Ca2Sc2CP2 (P-6m2)

Ca2Sc2CP2 was built from Sr2Sc2CP2 (P-6m2; itself a randomly generated crystal) by replacing Sr by Ca.

Structure relaxed by r2SCAN in the program VASP. Also run on that structure: the hybrid HSEsol (VASP). Relaxed separately: PBEsol (VASP) and the machine-learned potential PET-MAD-S 1.6.

Computing times, on virtual CPUs of a shared AMD EPYC server
Method | k-points | One run
r2SCAN (VASP) | 11×11×3 | not given
r2SCAN (GPAW) | 11×11×3 | 8.3 min on 6 CPUs
PBEsol (VASP) | 11×11×3 | not given
HSEsol (VASP) | 6×6×2 | not given
PET-MAD-S 1.6 | n/a | under 1 s on 1 CPU
One run is the wall time to compute the 7-atom cell from scratch, at fixed geometry with those k-points, plus any analysis of its bands, orbitals and charges, which differs between methods.

The formation energy's elemental references include diamond-cubic C and orthorhombic P. The density of states is a broadened average over interpolated bands, and can be 20% or more from the value at the Fermi level itself.

The crystal is hexagonal (P-6m2). Its primitive cell in POSCAR format:
Ca2Sc2CP2
1.0
0 1.9682 -3.4089
0 1.9682 3.4089
11.5907 0 0
C P Sc Ca
1 2 2 2
Direct
0.6667 0.3333 0
0.3333 0.6667 0.6351
0.3333 0.6667 0.3649
0.3333 0.6667 0
0.6667 0.3333 0.5
0.6667 0.3333 0.2224
0.6667 0.3333 0.7776

Property | Method and value
Band gap (eV) | r2SCAN gives 0.20, HSEsol gives 0.68, PBEsol gives 0.00
Formation energy (eV/atom) | r2SCAN gives −0.751, PBEsol gives −0.601, PET-MAD-S 1.6 gives −0.735
Volume per atom (Å³) | r2SCAN gives 22.22, PBEsol gives 21.54, PET-MAD-S 1.6 gives 22.16
Bulk modulus (GPa) | PET-MAD-S 1.6 gives 69
Density of states at E_F (states/eV per atom) | PBEsol gives 0.13

At 0 K, PET-MAD-S 1.6 finds no imaginary vibration in a supercell of 28 atoms.